Relaxed structures: Pnnm Zr2Se(010) on P-3m1 CaZn2As2(0001)

2 cells of Zr2Se(010) on 6 of CaZn2As2(0001), with [001] along [1-100]; the film is strained by −1.1% and −2.1% in the plane and +1.5% along its normal. The learned potential PET-MAD placed the film on the substrate, for up to three pairs of terminations. DFT then relaxed up to 6 Å on each side of the interface, with the rest of the substrate held and the rest of the film rigid, and the same atoms of each slab alone.

The interface (48 As, 24 Ca, 24 Se, 48 Zn and 48 Zr atoms), relaxed in r2SCAN+rVV10:
192
Lattice="0 7.1596 0 -12.4007 0 0 0 0 56" pbc="T T F"
Zn -10.334 1.195 6.692
Zn -6.2 1.195 6.692
Zn -2.067 1.195 6.692
Zn -8.267 4.774 6.692
Zn -4.133 4.774 6.692
Zn 0 4.774 6.692
As -8.27 2.387 7.066
As -4.136 2.387 7.066
As -0.003 2.387 7.066
As -10.337 5.967 7.066
As -6.203 5.967 7.066
As -2.07 5.967 7.066
Ca -12.398 0.005 9.006
Ca -8.265 0.005 9.006
Ca -4.131 0.005 9.006
Ca -10.332 3.585 9.006
Ca -6.198 3.585 9.006
Ca -2.064 3.585 9.006
As -10.334 1.193 10.806
As -6.2 1.193 10.806
As -2.067 1.193 10.806
As -8.267 4.773 10.806
As -4.134 4.773 10.806
As 0 4.773 10.806
Zn -8.267 2.386 11.574
Zn -4.134 2.386 11.574
Zn 0 2.386 11.574
Zn -10.334 5.966 11.574
Zn -6.2 5.966 11.574
Zn -2.067 5.966 11.574
Zn -10.334 1.193 13.388
Zn -6.2 1.193 13.388
Zn -2.067 1.193 13.388
Zn -8.267 4.773 13.388
Zn -4.134 4.773 13.388
Zn 0 4.773 13.388
As -8.267 2.386 14.16
As -4.134 2.386 14.16
As 0 2.386 14.16
As -10.334 5.966 14.16
As -6.2 5.966 14.16
As -2.067 5.966 14.16
Ca -8.267 0 15.962
Ca -4.134 0 15.962
Ca 0 0 15.962
Ca -10.334 3.58 15.962
Ca -6.2 3.58 15.962
Ca -2.067 3.58 15.962
As -10.334 1.193 17.764
As -6.2 1.193 17.764
As -2.067 1.193 17.764
As -8.267 4.773 17.764
As -4.134 4.773 17.764
As 0 4.773 17.764
Zn -8.267 2.386 18.537
Zn -4.134 2.386 18.537
Zn 0 2.386 18.537
Zn -10.334 5.966 18.537
Zn -6.2 5.966 18.537
Zn -2.067 5.966 18.537
Zn -10.334 1.193 20.351
Zn -6.2 1.193 20.351
Zn -2.067 1.193 20.351
Zn -8.267 4.773 20.351
Zn -4.134 4.773 20.351
Zn 0 4.773 20.351
As -8.267 2.386 21.123
As -4.134 2.386 21.123
As 0 2.386 21.123
As -10.334 5.966 21.123
As -6.2 5.966 21.123
As -2.067 5.966 21.123
Ca -8.267 0 22.925
Ca -4.134 0 22.925
Ca 0 0 22.925
Ca -10.334 3.58 22.925
Ca -6.2 3.58 22.925
Ca -2.067 3.58 22.925
As -10.334 1.193 24.727
As -6.2 1.193 24.727
As -2.067 1.193 24.727
As -8.267 4.773 24.727
As -4.134 4.773 24.727
As 0 4.773 24.727
Zn -8.267 2.386 25.499
Zn -4.134 2.386 25.499
Zn 0 2.386 25.499
Zn -10.334 5.966 25.499
Zn -6.2 5.966 25.499
Zn -2.067 5.966 25.499
Zn -10.334 1.193 27.314
Zn -6.2 1.193 27.314
Zn -2.067 1.193 27.314
Zn -8.267 4.773 27.314
Zn -4.134 4.773 27.314
Zn 0 4.773 27.314
As -8.248 2.393 28.078
As -4.13 2.366 28.115
As -0.009 2.382 28.067
As -10.332 5.969 28.062
As -6.201 5.961 28.094
As -2.079 5.952 28.087
Ca -8.291 0.043 29.849
Ca -10.349 3.583 29.826
Ca -12.388 7.133 29.844
Ca -2.035 3.548 29.919
Ca -6.147 3.573 29.922
Ca -4.182 7.084 29.903
As -8.207 4.836 31.397
As -2.078 1.056 31.601
As -10.378 1.265 31.569
As -4.153 4.579 32.024
As -12.325 4.712 31.959
Zn -2.095 5.834 32.102
Zn -10.18 6.042 32.225
Zn -8.388 2.547 32.294
Zn -4.037 2.189 32.432
Zn -0.041 2.204 32.519
As -6.289 1.211 32.554
Zn -6.548 5.626 33.004
Zr -1.726 3.915 34.084
Zr -1.615 0.251 34.259
Se -9.323 3.634 34.468
Se -9.251 7.096 34.503
Zr -5.059 3.768 34.748
Zr -5.042 0.124 34.788
Zr -11.191 1.727 34.92
Zr -11.346 5.399 34.868
Se -3.138 1.966 35.616
Se -3.134 5.531 35.644
Zr -7.664 1.816 35.674
Zr -7.641 5.369 35.742
Se -0.218 3.62 36.416
Se -0.187 0.041 36.518
Zr -9.92 0.014 37.207
Zr -9.932 3.584 37.195
Zr -5.143 1.856 37.557
Zr -5.143 5.42 37.594
Zr -2.607 0.105 37.719
Zr -2.598 3.678 37.724
Se -7.182 0.052 37.761
Se -7.189 3.609 37.761
Zr -12.219 1.857 38.524
Zr -12.209 5.405 38.523
Zr -8.518 1.837 39.37
Zr -8.518 5.414 39.364
Zr -5.694 0.046 40.163
Se -1.12 0.062 40.194
Zr -3.16 1.861 40.221
Zr -5.694 3.626 40.163
Se -1.12 3.642 40.194
Zr -3.16 5.441 40.221
Zr -10.774 0.038 40.728
Zr -10.774 3.618 40.728
Se -8.102 0.06 41.372
Se -8.102 3.64 41.372
Zr -0.475 1.834 42.186
Zr -0.475 5.414 42.186
Se -5.16 1.831 42.254
Se -5.16 5.411 42.254
Zr -3.193 0.05 42.891
Zr -3.193 3.63 42.891
Zr -9.392 1.843 43.007
Zr -9.392 5.423 43.007
Se -11.36 0.046 43.641
Se -11.36 3.626 43.641
Zr -6.671 0.036 43.709
Zr -6.671 3.616 43.709
Se -1.902 1.837 44.492
Se -1.902 5.416 44.492
Zr -4.575 1.831 45.133
Zr -4.575 5.41 45.133
Zr -9.37 0.043 45.701
Se -7.336 1.831 45.67
Zr -9.37 3.622 45.701
Se -7.336 5.411 45.67
Zr -11.916 1.834 45.761
Zr -11.916 5.414 45.761
Zr -2.301 0.043 46.538
Zr -2.301 3.622 46.538
Zr -6.005 0.038 47.273
Zr -6.005 3.618 47.273
Zr -8.818 1.832 48.13
Zr -8.818 5.411 48.13
Zr -11.41 0.044 48.189
Zr -11.41 3.624 48.189
Se -1.079 1.835 48.292
Se -1.079 5.415 48.292
Zr -3.84 1.832 48.534
Zr -3.84 5.412 48.534
Se -6.393 1.832 49.333
Se -6.393 5.412 49.333

The strained slab of Pnnm Zr2Se(010) alone (24 Se and 48 Zr atoms), relaxed in r2SCAN+rVV10:
72
Lattice="0 7.1596 0 -12.4007 0 0 0 0 28.8" pbc="T T F"
Se -9.523 3.57 6.803
Se -9.524 7.149 6.803
Zr -1.675 3.572 6.943
Zr -1.676 7.151 6.943
Zr -11.494 1.78 7.462
Zr -11.494 5.36 7.462
Zr -5.39 3.57 7.855
Zr -5.39 7.15 7.855
Zr -7.953 1.779 8.23
Zr -7.953 5.359 8.23
Se -3.276 1.782 8.269
Se -3.276 5.362 8.269
Se -0.264 3.57 9.156
Se -0.264 7.15 9.156
Zr -9.959 3.569 9.733
Zr -9.959 7.148 9.733
Se -7.2 3.568 10.189
Se -7.2 7.148 10.189
Zr -5.204 1.778 10.3
Zr -5.204 5.358 10.3
Zr -2.652 3.576 10.38
Zr -2.652 7.155 10.38
Zr -12.173 1.78 11.181
Zr -12.173 5.36 11.181
Zr -8.468 1.779 11.917
Zr -8.468 5.358 11.917
Zr -3.126 1.797 12.849
Zr -5.66 3.561 12.791
Se -1.087 3.578 12.821
Zr -3.126 5.376 12.849
Zr -5.66 7.141 12.791
Se -1.087 7.157 12.821
Zr -10.74 3.553 13.355
Zr -10.74 7.133 13.355
Se -8.069 3.575 13.999
Se -8.069 7.155 13.999
Zr -0.442 1.77 14.814
Zr -0.442 5.349 14.814
Se -5.127 1.767 14.881
Se -5.127 5.346 14.881
Zr -3.159 3.565 15.519
Zr -3.159 7.145 15.519
Zr -9.359 1.778 15.635
Zr -9.359 5.358 15.635
Se -11.327 3.561 16.269
Zr -6.637 3.551 16.336
Se -11.327 7.141 16.269
Zr -6.637 7.131 16.336
Se -1.869 1.772 17.119
Se -1.869 5.352 17.119
Zr -4.542 1.766 17.761
Zr -4.542 5.346 17.761
Se -7.302 1.767 18.298
Zr -9.336 3.558 18.328
Se -7.302 5.346 18.298
Zr -9.336 7.137 18.328
Zr -11.883 1.77 18.389
Zr -11.883 5.35 18.389
Zr -2.268 3.558 19.166
Zr -2.268 7.138 19.166
Zr -5.971 3.553 19.901
Zr -5.971 7.133 19.901
Zr -8.784 1.767 20.757
Zr -11.377 3.559 20.817
Zr -8.784 5.347 20.757
Zr -11.377 7.139 20.817
Se -1.045 1.77 20.92
Se -1.045 5.35 20.92
Zr -3.806 1.768 21.162
Zr -3.806 5.348 21.162
Se -6.36 1.768 21.96
Se -6.36 5.347 21.96

The interface (48 As, 24 Ca, 24 Se, 48 Zn and 48 Zr atoms), relaxed in r2SCAN+rVV10:
192
Lattice="0 7.1596 0 -12.4007 0 0 0 0 56" pbc="T T F"
Zn -10.334 1.195 6.79
Zn -6.2 1.195 6.79
Zn -2.067 1.195 6.79
Zn -8.267 4.774 6.79
Zn -4.133 4.774 6.79
Zn 0 4.774 6.79
As -8.27 2.387 7.164
As -4.136 2.387 7.164
As -0.003 2.387 7.164
As -10.337 5.967 7.164
As -6.203 5.967 7.164
As -2.07 5.967 7.164
Ca -12.398 0.005 9.103
Ca -8.265 0.005 9.103
Ca -4.131 0.005 9.103
Ca -10.332 3.585 9.103
Ca -6.198 3.585 9.103
Ca -2.064 3.585 9.103
As -10.334 1.193 10.904
As -6.2 1.193 10.904
As -2.067 1.193 10.904
As -8.267 4.773 10.904
As -4.134 4.773 10.904
As 0 4.773 10.904
Zn -8.267 2.386 11.671
Zn -4.134 2.386 11.671
Zn 0 2.386 11.671
Zn -10.334 5.966 11.671
Zn -6.2 5.966 11.671
Zn -2.067 5.966 11.671
Zn -10.334 1.193 13.486
Zn -6.2 1.193 13.486
Zn -2.067 1.193 13.486
Zn -8.267 4.773 13.486
Zn -4.134 4.773 13.486
Zn 0 4.773 13.486
As -8.267 2.386 14.258
As -4.134 2.386 14.258
As 0 2.386 14.258
As -10.334 5.966 14.258
As -6.2 5.966 14.258
As -2.067 5.966 14.258
Ca -8.267 0 16.06
Ca -4.134 0 16.06
Ca 0 0 16.06
Ca -10.334 3.58 16.06
Ca -6.2 3.58 16.06
Ca -2.067 3.58 16.06
As -10.334 1.193 17.862
As -6.2 1.193 17.862
As -2.067 1.193 17.862
As -8.267 4.773 17.862
As -4.134 4.773 17.862
As 0 4.773 17.862
Zn -8.267 2.386 18.634
Zn -4.134 2.386 18.634
Zn 0 2.386 18.634
Zn -10.334 5.966 18.634
Zn -6.2 5.966 18.634
Zn -2.067 5.966 18.634
Zn -10.334 1.193 20.449
Zn -6.2 1.193 20.449
Zn -2.067 1.193 20.449
Zn -8.267 4.773 20.449
Zn -4.134 4.773 20.449
Zn 0 4.773 20.449
As -8.267 2.386 21.221
As -4.134 2.386 21.221
As 0 2.386 21.221
As -10.334 5.966 21.221
As -6.2 5.966 21.221
As -2.067 5.966 21.221
Ca -8.267 0 23.023
Ca -4.134 0 23.023
Ca 0 0 23.023
Ca -10.334 3.58 23.023
Ca -6.2 3.58 23.023
Ca -2.067 3.58 23.023
As -10.334 1.193 24.825
As -6.2 1.193 24.825
As -2.067 1.193 24.825
As -8.267 4.773 24.825
As -4.134 4.773 24.825
As 0 4.773 24.825
Zn -8.267 2.386 25.597
Zn -4.134 2.386 25.597
Zn 0 2.386 25.597
Zn -10.334 5.966 25.597
Zn -6.2 5.966 25.597
Zn -2.067 5.966 25.597
Zn -10.334 1.193 27.411
Zn -6.2 1.193 27.411
Zn -2.067 1.193 27.411
Zn -8.267 4.773 27.411
Zn -4.134 4.773 27.411
Zn 0 4.773 27.411
As -12.384 2.4 28.166
As -8.285 2.378 28.209
As -4.146 2.384 28.165
As -10.317 5.959 28.189
As -6.213 5.96 28.185
As -2.048 5.965 28.175
Ca -12.297 0.052 29.905
Ca -2.059 3.567 29.902
Ca -4.147 7.136 29.938
Ca -6.259 3.555 29.978
Ca -10.389 3.631 30.063
Ca -8.245 7.13 30.051
As -1.939 1.151 31.421
As -4.208 4.733 31.628
As -10.208 1.307 31.809
As -8.508 4.826 31.948
Zn -3.917 2.318 32.15
Zn -2.045 5.948 32.2
As -6.078 1.149 32.331
Zn -8.174 2.477 32.539
Zn -6.345 5.61 32.575
As -12.394 4.626 32.684
Zn -10.541 6.29 32.705
Zn -0.033 1.827 32.886
Se -2.845 3.13 34.348
Se -2.85 6.744 34.386
Zr -5.473 3.243 34.513
Zr -10.247 1.297 34.815
Zr -5.396 6.833 34.793
Zr -10.127 4.874 34.972
Zr -0.305 6.655 35.132
Se -8.127 3.073 35.258
Zr -0.355 3.189 35.277
Se -8.147 6.742 35.275
Zr -3.26 1.384 36.307
Zr -3.235 4.91 36.3
Zr -6.866 4.934 36.892
Zr -6.863 1.368 36.951
Zr -12.228 1.332 37.697
Zr -9.736 3.136 37.663
Zr -12.232 4.956 37.703
Zr -9.718 6.721 37.67
Se -1.866 6.729 37.828
Se -1.833 3.141 37.854
Zr -4.643 3.152 38.345
Zr -4.65 6.732 38.334
Se -7.341 3.162 38.931
Se -7.339 6.715 38.932
Zr -2.554 1.356 39.749
Zr -2.554 4.936 39.749
Se -10.268 1.348 39.812
Se -10.268 4.928 39.812
Zr -12.236 3.147 40.446
Zr -12.236 6.727 40.446
Zr -6.038 1.359 40.571
Zr -6.038 4.939 40.571
Se -4.067 3.141 41.201
Se -4.067 6.721 41.201
Zr -8.757 3.139 41.262
Zr -8.757 6.719 41.262
Se -1.123 1.365 42.087
Se -1.123 4.944 42.087
Zr -10.849 1.348 42.728
Zr -10.849 4.927 42.728
Zr -6.065 3.169 43.237
Zr -6.065 6.749 43.237
Se -8.104 1.365 43.256
Zr -3.534 1.358 43.295
Se -8.104 4.945 43.256
Zr -3.534 4.937 43.295
Zr -0.677 3.169 44.124
Zr -0.677 6.749 44.124
Zr -9.436 3.154 44.87
Zr -9.436 6.734 44.87
Zr -6.538 1.374 45.731
Zr -3.983 3.158 45.733
Zr -6.538 4.953 45.731
Zr -3.983 6.738 45.733
Se -1.977 1.37 45.876
Se -1.977 4.95 45.876
Zr -11.62 1.371 46.305
Zr -11.62 4.951 46.305
Se -8.939 1.364 46.877
Se -8.939 4.944 46.877
Zr -1.214 3.163 47.816
Zr -1.214 6.743 47.816
Se -5.862 3.16 47.877
Se -5.862 6.739 47.877
Zr -3.809 1.373 48.117
Zr -3.809 4.953 48.117
Zr -10.149 3.156 48.517
Zr -10.149 6.736 48.517
Zr -7.543 1.369 49.062
Zr -7.543 4.949 49.062
Se -12.081 1.368 49.244
Se -12.081 4.948 49.244

The strained slab of Pnnm Zr2Se(010) alone (24 Se and 48 Zr atoms), relaxed in r2SCAN+rVV10:
72
Lattice="0 7.1596 0 -12.4007 0 0 0 0 28.8" pbc="T T F"
Se -2.738 3.153 6.83
Se -2.739 6.721 6.829
Zr -5.285 6.83 7.647
Zr -5.285 3.044 7.652
Se -8.041 3.15 7.798
Se -8.04 6.725 7.796
Zr -10.152 1.357 7.941
Zr -10.136 4.937 7.937
Zr -0.318 3.183 8.052
Zr -0.318 6.692 8.052
Zr -3.107 1.358 8.871
Zr -3.161 4.938 8.882
Zr -6.909 1.358 9.606
Zr -6.852 4.938 9.6
Zr -9.695 3.144 10.415
Zr -9.695 6.726 10.415
Zr -12.22 1.358 10.472
Se -1.843 3.152 10.525
Zr -12.227 4.938 10.492
Se -1.843 6.724 10.525
Zr -4.611 3.146 11.001
Zr -4.611 6.73 11.001
Se -7.285 3.155 11.645
Se -7.285 6.723 11.645
Se -10.225 1.35 12.53
Zr -2.511 1.358 12.468
Se -10.225 4.93 12.53
Zr -2.511 4.938 12.468
Zr -12.193 3.149 13.165
Zr -12.193 6.729 13.165
Zr -5.996 1.361 13.289
Zr -5.996 4.941 13.289
Se -4.024 3.143 13.92
Se -4.024 6.723 13.92
Zr -8.714 3.141 13.98
Zr -8.714 6.721 13.98
Se -1.081 1.367 14.806
Se -1.081 4.946 14.806
Zr -10.806 1.35 15.446
Zr -10.806 4.929 15.446
Se -8.062 1.367 15.974
Zr -3.491 1.36 16.013
Zr -6.022 3.171 15.955
Se -8.062 4.947 15.974
Zr -3.491 4.939 16.013
Zr -6.022 6.751 15.955
Zr -0.635 3.171 16.842
Zr -0.635 6.751 16.842
Zr -9.394 3.156 17.588
Zr -9.394 6.736 17.588
Zr -6.496 1.376 18.45
Zr -6.496 4.955 18.45
Zr -3.941 3.16 18.451
Zr -3.941 6.74 18.451
Se -1.934 1.372 18.594
Se -1.934 4.952 18.594
Zr -11.578 1.373 19.023
Zr -11.578 4.953 19.023
Se -8.896 1.366 19.595
Se -8.896 4.946 19.595
Zr -1.171 3.165 20.534
Zr -1.171 6.745 20.534
Se -5.819 3.162 20.595
Se -5.819 6.741 20.595
Zr -3.767 1.375 20.836
Zr -3.767 4.955 20.836
Zr -10.106 3.158 21.236
Zr -10.106 6.738 21.236
Zr -7.501 1.371 21.78
Zr -7.501 4.951 21.78
Se -12.039 1.37 21.963
Se -12.039 4.95 21.963

The interface (48 As, 24 Ca, 24 Se, 48 Zn and 48 Zr atoms), relaxed in r2SCAN+rVV10:
192
Lattice="0 7.1596 0 -12.4007 0 0 0 0 57.6" pbc="T T F"
Zn -10.334 1.195 6.86
Zn -6.2 1.195 6.86
Zn -2.067 1.195 6.86
Zn -8.267 4.774 6.86
Zn -4.133 4.774 6.86
Zn 0 4.774 6.86
As -8.27 2.387 7.234
As -4.136 2.387 7.234
As -0.003 2.387 7.234
As -10.337 5.967 7.234
As -6.203 5.967 7.234
As -2.07 5.967 7.234
Ca -12.398 0.005 9.174
Ca -8.265 0.005 9.174
Ca -4.131 0.005 9.174
Ca -10.332 3.585 9.174
Ca -6.198 3.585 9.174
Ca -2.064 3.585 9.174
As -10.334 1.193 10.975
As -6.2 1.193 10.975
As -2.067 1.193 10.975
As -8.267 4.773 10.975
As -4.134 4.773 10.975
As 0 4.773 10.975
Zn -8.267 2.386 11.742
Zn -4.134 2.386 11.742
Zn 0 2.386 11.742
Zn -10.334 5.966 11.742
Zn -6.2 5.966 11.742
Zn -2.067 5.966 11.742
Zn -10.334 1.193 13.556
Zn -6.2 1.193 13.556
Zn -2.067 1.193 13.556
Zn -8.267 4.773 13.556
Zn -4.134 4.773 13.556
Zn 0 4.773 13.556
As -8.267 2.386 14.328
As -4.134 2.386 14.328
As 0 2.386 14.328
As -10.334 5.966 14.328
As -6.2 5.966 14.328
As -2.067 5.966 14.328
Ca -8.267 0 16.13
Ca -4.134 0 16.13
Ca 0 0 16.13
Ca -10.334 3.58 16.13
Ca -6.2 3.58 16.13
Ca -2.067 3.58 16.13
As -10.334 1.193 17.932
As -6.2 1.193 17.932
As -2.067 1.193 17.932
As -8.267 4.773 17.932
As -4.134 4.773 17.932
As 0 4.773 17.932
Zn -8.267 2.386 18.704
Zn -4.134 2.386 18.704
Zn 0 2.386 18.704
Zn -10.334 5.966 18.704
Zn -6.2 5.966 18.704
Zn -2.067 5.966 18.704
Zn -10.334 1.193 20.519
Zn -6.2 1.193 20.519
Zn -2.067 1.193 20.519
Zn -8.267 4.773 20.519
Zn -4.134 4.773 20.519
Zn 0 4.773 20.519
As -8.267 2.386 21.291
As -4.134 2.386 21.291
As 0 2.386 21.291
As -10.334 5.966 21.291
As -6.2 5.966 21.291
As -2.067 5.966 21.291
Ca -8.267 0 23.093
Ca -4.134 0 23.093
Ca 0 0 23.093
Ca -10.334 3.58 23.093
Ca -6.2 3.58 23.093
Ca -2.067 3.58 23.093
As -10.334 1.193 24.895
As -6.2 1.193 24.895
As -2.067 1.193 24.895
As -8.267 4.773 24.895
As -4.134 4.773 24.895
As 0 4.773 24.895
Zn -8.267 2.386 25.667
Zn -4.134 2.386 25.667
Zn 0 2.386 25.667
Zn -10.334 5.966 25.667
Zn -6.2 5.966 25.667
Zn -2.067 5.966 25.667
Zn -10.334 1.193 27.482
Zn -6.2 1.193 27.482
Zn -2.067 1.193 27.482
Zn -8.267 4.773 27.482
Zn -4.134 4.773 27.482
Zn 0 4.773 27.482
As -8.233 2.407 28.203
As -0.042 2.382 28.241
As -10.331 5.982 28.224
As -4.137 2.346 28.306
As -6.148 5.956 28.272
As -2.112 5.955 28.265
Ca -10.356 3.561 29.839
Ca -8.099 0.073 29.922
Ca -0.125 7.114 29.97
Ca -6.08 3.587 30.137
Ca -2.242 3.6 30.175
Ca -4.076 7.154 30.429
As -10.203 1.17 31.421
As -8.239 4.904 31.73
Zn -10.444 5.898 31.738
As -0.223 4.763 31.799
Zn -12.365 2.342 31.967
Zn -8.23 2.582 32.13
As -2.079 1.181 32.406
As -6.205 1.296 32.41
As -4.203 4.718 32.358
Zn -6.208 6.052 32.577
Zn -2.749 6.128 33.824
Zr -8.93 0.994 34.125
Se -11.055 2.608 34.144
Zn -4.121 2.725 34.138
Se -10.967 6.467 34.129
Zr -9.16 4.411 34.316
Zr -0.658 0.885 34.713
Zr -0.264 4.594 34.795
Se -7.64 2.749 35.729
Se -7.665 6.273 35.679
Zr -2.888 4.608 36.453
Zr -3.025 0.969 36.63
Zr -10.437 2.669 36.677
Zr -10.398 6.348 36.692
Se -0.889 2.743 36.847
Se -0.873 6.352 36.921
Zr -5.324 2.854 37.012
Zr -5.357 6.226 37.011
Zr -8.144 0.938 37.758
Zr -8.157 4.511 37.807
Zr -12.015 0.956 38.576
Zr -11.999 4.522 38.556
Zr -2.381 2.768 39.285
Zr -2.384 6.319 39.326
Zr -4.867 0.95 39.37
Zr -4.881 4.534 39.442
Se -6.895 2.735 39.473
Se -6.895 6.318 39.466
Zr -9.685 2.744 39.934
Zr -9.685 6.324 39.934
Se -12.358 2.728 40.575
Se -12.358 6.308 40.575
Zr -7.592 0.95 41.396
Zr -7.592 4.53 41.396
Se -2.905 0.958 41.459
Se -2.905 4.538 41.459
Zr -4.873 2.739 42.093
Zr -4.873 6.319 42.093
Zr -11.076 0.947 42.217
Zr -11.076 4.527 42.217
Se -9.104 2.745 42.848
Se -9.104 6.325 42.848
Zr -1.394 2.747 42.908
Zr -1.394 6.327 42.908
Se -6.161 0.942 43.734
Se -6.161 4.522 43.734
Zr -3.486 0.959 44.374
Zr -3.486 4.538 44.374
Zr -8.579 0.95 44.924
Se -0.748 0.956 44.9
Zr -11.108 2.743 44.892
Zr -8.579 4.53 44.924
Se -0.748 4.536 44.9
Zr -11.108 6.322 44.892
Zr -5.724 2.738 45.741
Zr -5.724 6.317 45.741
Zr -2.046 2.745 46.596
Zr -2.046 6.324 46.596
Zr -11.619 0.956 47.297
Zr -11.619 4.536 47.297
Se -7.076 0.95 47.37
Zr -9.141 2.74 47.426
Se -7.076 4.53 47.37
Zr -9.141 6.319 47.426
Zr -4.28 0.952 47.853
Zr -4.28 4.532 47.853
Se -1.505 0.954 48.717
Se -1.505 4.534 48.717
Zr -6.31 2.742 49.254
Zr -6.31 6.322 49.254
Zr -3.142 2.745 49.902
Zr -3.142 6.325 49.902
Se -4.973 0.955 50.778
Se -4.973 4.534 50.778

The strained slab of Pnnm Zr2Se(010) alone (24 Se and 48 Zr atoms), relaxed in r2SCAN+rVV10:
72
Lattice="0 7.1596 0 -12.4007 0 0 0 0 30.72" pbc="T T F"
Se -11.239 2.697 6.766
Se -11.236 6.28 6.767
Zr -9.338 0.912 7.541
Zr -9.339 4.487 7.543
Zr -0.227 0.908 8.286
Zr -0.215 4.488 8.288
Se -7.742 2.699 8.818
Se -7.743 6.281 8.816
Zr -10.528 2.696 9.613
Zr -10.527 6.281 9.612
Zr -2.942 4.489 9.943
Zr -2.958 0.909 9.979
Zr -5.448 2.734 10.237
Se -0.899 2.697 10.206
Zr -5.449 6.246 10.237
Se -0.899 6.279 10.206
Zr -8.282 0.91 10.922
Zr -8.284 4.49 10.922
Zr -11.971 0.906 11.777
Zr -11.97 4.486 11.776
Zr -4.977 0.911 12.626
Se -7.003 2.7 12.634
Zr -2.422 2.703 12.564
Zr -4.979 4.49 12.649
Se -7.003 6.281 12.634
Zr -2.422 6.28 12.564
Zr -9.733 2.704 13.143
Zr -9.733 6.284 13.143
Se -0.006 2.688 13.784
Se -0.006 6.268 13.784
Zr -7.641 0.91 14.605
Zr -7.641 4.49 14.605
Se -2.954 0.918 14.668
Se -2.954 4.498 14.668
Zr -4.922 2.699 15.302
Zr -4.922 6.279 15.302
Zr -11.125 0.907 15.426
Zr -11.125 4.487 15.426
Se -9.153 2.705 16.057
Zr -1.442 2.707 16.117
Se -9.153 6.285 16.057
Zr -1.442 6.287 16.117
Se -6.21 0.902 16.943
Se -6.21 4.482 16.943
Zr -3.535 0.919 17.584
Zr -3.535 4.498 17.584
Zr -8.628 0.911 18.133
Se -0.797 0.916 18.109
Zr -11.156 2.703 18.101
Zr -8.628 4.49 18.133
Se -0.797 4.496 18.109
Zr -11.156 6.283 18.101
Zr -5.773 2.698 18.95
Zr -5.773 6.278 18.95
Zr -2.095 2.705 19.805
Zr -2.095 6.284 19.805
Zr -11.668 0.916 20.506
Zr -11.668 4.496 20.506
Se -7.125 0.91 20.579
Zr -9.19 2.7 20.635
Se -7.125 4.49 20.579
Zr -9.19 6.279 20.635
Zr -4.329 0.912 21.062
Zr -4.329 4.492 21.062
Se -1.554 0.914 21.926
Se -1.554 4.494 21.926
Zr -6.359 2.702 22.463
Zr -6.359 6.282 22.463
Zr -3.19 2.705 23.111
Zr -3.19 6.285 23.111
Se -5.022 0.915 23.987
Se -5.022 4.495 23.987
